Relaxed structures: Pm-3m NbIr3(100) on Fm-3m Au(100)

5 cells of NbIr3(100) on 9 of Au(100), with [02-1] along [011]; the film is strained by +0.3% and +0.3% in the plane and −0.1% along its normal. The learned potential PET-MAD placed the film on the substrate, for up to three pairs of terminations. DFT then relaxed up to 6 Å on each side of the interface, with the rest of the substrate held and the rest of the film rigid, and the same atoms of each slab alone.

The strained slab of Pm-3m NbIr3(100) alone (45 Ir and 15 Nb atoms), relaxed in r2SCAN+rVV10:
60
Lattice="8.722 0 0 0 8.722 0 0 0 23.04" pbc="T T F"
Nb 1.715 0.879 6.718
Nb 5.204 2.623 6.718
Nb 8.693 4.368 6.718
Nb 3.459 6.112 6.718
Nb 6.948 7.856 6.718
Ir 4.332 0.004 6.78
Ir 7.821 1.749 6.78
Ir 2.587 3.493 6.78
Ir 6.076 5.237 6.78
Ir 0.843 6.982 6.78
Ir 8.693 0.005 8.622
Ir 6.076 0.877 8.622
Ir 3.459 1.75 8.622
Ir 0.843 2.622 8.622
Ir 6.948 3.494 8.622
Ir 4.332 4.366 8.622
Ir 1.715 5.238 8.622
Ir 7.821 6.111 8.622
Ir 5.204 6.983 8.622
Ir 2.587 7.855 8.622
Ir 4.332 0.005 10.579
Nb 1.715 0.877 10.61
Ir 7.821 1.75 10.579
Nb 5.204 2.622 10.609
Ir 2.587 3.494 10.579
Nb 8.693 4.366 10.609
Ir 6.076 5.239 10.579
Nb 3.459 6.111 10.609
Ir 0.843 6.983 10.579
Nb 6.948 7.855 10.609
Ir 8.692 0.006 12.499
Ir 6.077 0.877 12.499
Ir 3.458 1.75 12.499
Ir 0.843 2.622 12.499
Ir 6.947 3.494 12.499
Ir 4.332 4.366 12.499
Ir 1.714 5.239 12.499
Ir 7.821 6.111 12.499
Ir 5.203 6.983 12.499
Ir 2.588 7.855 12.499
Ir 4.332 0.004 14.473
Nb 1.716 0.878 14.536
Ir 7.82 1.748 14.473
Nb 5.205 2.622 14.536
Ir 2.587 3.492 14.473
Nb 8.693 4.367 14.536
Ir 6.076 5.237 14.473
Nb 3.46 6.111 14.536
Ir 0.843 6.981 14.473
Nb 6.949 7.856 14.536
Ir 8.695 0.004 16.291
Ir 6.078 0.876 16.291
Ir 3.462 1.748 16.291
Ir 0.845 2.62 16.291
Ir 6.951 3.492 16.291
Ir 4.334 4.364 16.291
Ir 1.717 5.237 16.291
Ir 7.822 6.109 16.291
Ir 5.206 6.981 16.291
Ir 2.589 7.853 16.291

The interface (54 Au, 45 Ir and 15 Nb atoms), relaxed in r2SCAN+rVV10:
114
Lattice="8.722 0 0 0 8.722 0 0 0 35.84" pbc="T T F"
Au 1.456 1.448 6.836
Au 4.364 1.448 6.836
Au 7.271 1.448 6.836
Au 1.456 4.355 6.836
Au 4.364 4.355 6.836
Au 7.271 4.355 6.836
Au 1.456 7.262 6.836
Au 4.364 7.262 6.836
Au 7.271 7.262 6.836
Au 0.001 2.9 8.873
Au 2.908 2.9 8.873
Au 5.816 2.9 8.873
Au 0.001 5.807 8.873
Au 2.908 5.807 8.873
Au 5.816 5.807 8.873
Au 0.001 8.715 8.873
Au 2.908 8.715 8.873
Au 5.816 8.715 8.873
Au 1.46 1.457 10.941
Au 4.368 1.457 10.941
Au 7.275 1.457 10.941
Au 1.46 4.364 10.941
Au 4.368 4.364 10.941
Au 7.275 4.364 10.941
Au 1.46 7.271 10.941
Au 4.368 7.271 10.941
Au 7.275 7.271 10.941
Au 2.933 0.043 12.96
Au 0.08 2.858 12.993
Au 5.859 2.89 12.961
Au 2.97 2.987 12.995
Au 8.675 5.747 12.996
Au 5.785 5.84 12.959
Au 2.84 5.874 12.998
Au 8.705 8.691 12.959
Au 5.819 0.004 13.066
Au 1.637 1.521 14.934
Au 7.336 4.185 14.933
Au 4.316 4.544 14.934
Au 1.279 7.224 14.934
Au 7.488 1.248 15.126
Au 4.574 1.673 15.126
Au 7.062 7.057 15.125
Au 4.15 7.482 15.125
Au 1.456 4.367 15.837
Au 3.044 0.702 17.199
Au 6.511 2.777 17.197
Au 5.114 5.958 17.202
Au 8.585 8.028 17.2
Au 5.815 0.006 17.253
Au 0.535 2.064 17.326
Au 3.753 3.449 17.325
Au 7.872 5.284 17.327
Au 2.37 6.667 17.326
Ir 1.453 0.006 19.389
Ir 7.566 0.879 19.363
Ir 4.941 1.758 19.362
Ir 2.304 2.617 19.423
Ir 8.426 3.515 19.423
Ir 5.814 4.366 19.389
Ir 3.202 5.218 19.423
Ir 0.601 6.116 19.423
Ir 6.687 6.976 19.363
Ir 4.061 7.854 19.362
Ir 5.814 0.006 21.24
Nb 3.203 0.878 21.171
Nb 6.686 2.617 21.171
Nb 1.453 4.367 21.18
Nb 4.941 6.117 21.17
Nb 8.425 7.855 21.171
Ir 0.57 1.736 21.269
Ir 4.083 3.484 21.269
Ir 7.544 5.249 21.269
Ir 2.336 6.997 21.269
Ir 1.453 0.005 23.212
Ir 7.553 0.876 23.212
Ir 4.943 1.745 23.211
Ir 2.328 2.618 23.209
Ir 8.426 3.491 23.209
Ir 5.814 4.366 23.212
Ir 3.201 5.242 23.209
Ir 0.578 6.115 23.209
Ir 6.684 6.988 23.212
Ir 4.074 7.857 23.211
Ir 5.813 0.004 25.138
Nb 3.198 0.88 25.087
Ir 0.58 1.749 25.138
Nb 6.687 2.624 25.087
Ir 4.069 3.493 25.138
Nb 1.454 4.368 25.087
Ir 7.557 5.237 25.138
Nb 4.942 6.113 25.087
Ir 2.324 6.982 25.138
Nb 8.431 7.857 25.087
Ir 1.453 0.005 27.097
Ir 7.558 0.875 27.098
Ir 4.941 1.75 27.097
Ir 2.324 2.619 27.098
Ir 8.43 3.494 27.097
Ir 5.813 4.364 27.098
Ir 3.197 5.239 27.097
Ir 0.58 6.108 27.098
Ir 6.686 6.983 27.097
Ir 4.069 7.852 27.098
Ir 5.815 0.003 28.957
Nb 3.2 0.879 28.97
Ir 0.582 1.748 28.957
Nb 6.688 2.623 28.97
Ir 4.07 3.492 28.957
Nb 1.455 4.368 28.97
Ir 7.559 5.237 28.957
Nb 4.944 6.112 28.97
Ir 2.326 6.981 28.957
Nb 8.433 7.857 28.97

The strained slab of Pm-3m NbIr3(100) alone (45 Ir and 15 Nb atoms), relaxed in r2SCAN+rVV10:
60
Lattice="8.722 0 0 0 8.722 0 0 0 23.04" pbc="T T F"
Ir 1.45 0.007 6.749
Ir 7.556 0.88 6.749
Ir 4.939 1.752 6.749
Ir 2.322 2.624 6.749
Ir 8.428 3.496 6.749
Ir 5.811 4.369 6.749
Ir 3.195 5.241 6.749
Ir 0.578 6.113 6.749
Ir 6.684 6.985 6.749
Ir 4.067 7.857 6.749
Nb 3.195 0.88 8.473
Nb 6.684 2.624 8.473
Nb 1.45 4.369 8.473
Nb 4.939 6.113 8.473
Nb 8.428 7.858 8.473
Ir 5.811 0.008 8.593
Ir 0.578 1.752 8.593
Ir 4.067 3.497 8.593
Ir 7.556 5.241 8.593
Ir 2.322 6.986 8.593
Ir 1.45 0.007 10.532
Ir 7.556 0.88 10.532
Ir 4.939 1.752 10.532
Ir 2.322 2.624 10.532
Ir 8.428 3.496 10.532
Ir 5.811 4.368 10.532
Ir 3.195 5.241 10.532
Ir 0.578 6.113 10.532
Ir 6.684 6.985 10.532
Ir 4.067 7.857 10.532
Nb 3.196 0.881 12.41
Nb 6.684 2.626 12.41
Nb 1.451 4.37 12.41
Nb 4.94 6.115 12.41
Nb 8.429 7.859 12.41
Ir 5.811 0.006 12.461
Ir 0.577 1.751 12.461
Ir 4.066 3.495 12.461
Ir 7.555 5.239 12.461
Ir 2.322 6.984 12.461
Ir 1.45 0.007 14.421
Ir 7.555 0.877 14.421
Ir 4.939 1.752 14.421
Ir 2.322 2.621 14.421
Ir 8.428 3.496 14.421
Ir 5.811 4.365 14.421
Ir 3.195 5.24 14.421
Ir 0.578 6.11 14.421
Ir 6.684 6.985 14.421
Ir 4.066 7.854 14.421
Ir 5.812 0.005 16.281
Nb 3.197 0.881 16.293
Ir 0.579 1.75 16.281
Nb 6.686 2.625 16.293
Ir 4.068 3.494 16.281
Nb 1.453 4.37 16.293
Ir 7.557 5.239 16.281
Nb 4.942 6.114 16.293
Ir 2.324 6.983 16.281
Nb 8.431 7.859 16.293
